ZnIn4As4Se (R3m)

This crystal was modelled from HgIn4As4Se (R3m; itself a constructed crystal) by replacing Hg by Zn.

Our DFT code relaxed the cell in r2SCAN, with our DFT code's soft PAW datasets, plane waves to 500 eV, Gaussian smearing of 0.02 eV. That geometry also served for G0W0@r2SCAN (VASP).

Computing times, on virtual CPUs of a shared Intel Xeon server
Method | k-points | One run
r2SCAN (our DFT code) | 6×6×6 | 1.9 min on 2 CPUs
r2SCAN+rVV10 (our DFT code) | 6×6×6 | 4.7 min on 1 CPU
HSE06 (our DFT code) | 4×4×4 | 4.5 min on 4 CPUs
G0W0@r2SCAN (VASP) | 3×3×3 | not given
One run is the wall time to compute the 10-atom cell from scratch, at fixed geometry with those k-points, plus any analysis of its bands, orbitals and charges, which differs between methods.

The G0W0@r2SCAN gap is rough, as its basis and k-mesh aren't fully converged. For the thermal conductivity, force constants were fitted to randomly displaced supercells, with k-meshes of their own, for the phonons' Boltzmann equation with three-phonon, four-phonon and isotope scattering. The crystal is perfect, ordered and at its 0 K volume, and conduction and scattering by electrons are left out. With r2SCAN or PBEsol, half of about 90 measured crystals came within a fifth and nine in ten within a factor of 2, not counting the softest and most anharmonic, for which no value is given. Where a gap was too narrow for Born charges, long-range dipole forces are left out, which in tests changed a value by up to about 10%. A learned potential lacks long-range dipole forces, and is typically 10 to 25% from DFT.

Property | Method and value
Band gap (eV) | r2SCAN gives 0.19, G0W0@r2SCAN gives 0.61
Formation energy (eV/atom) | r2SCAN gives −0.454
Volume per atom (Å³) | r2SCAN gives 27.49
Mean lattice thermal conductivity at 300 K (W/(m K)) | r2SCAN gives 8.70

The r2SCAN gap is so narrow that the bands may be crossed or inverted. PBEsol in our DFT code disagrees on the formation energy, giving −0.260 eV/atom.

At 0 K, r2SCAN finds no imaginary vibration at the zone centre.

The crystal is trigonal (R3m). Its primitive cell in extended XYZ format, in Å:
10
Lattice="4.2768 0 0 -2.1384 -3.7038 0 0 2.4692 -17.354" pbc="T T T"
As 0 0 -2.344
As 0 0 -12.979
As 0 -2.469 -5.884
As 2.138 -1.235 -9.43
Se 2.138 1.235 -16.493
In 0 0 -10.319
In 0 -2.469 -3.226
In 2.138 1.235 -13.854
In 2.138 -1.235 -6.771
Zn 2.138 -1.235 -17.289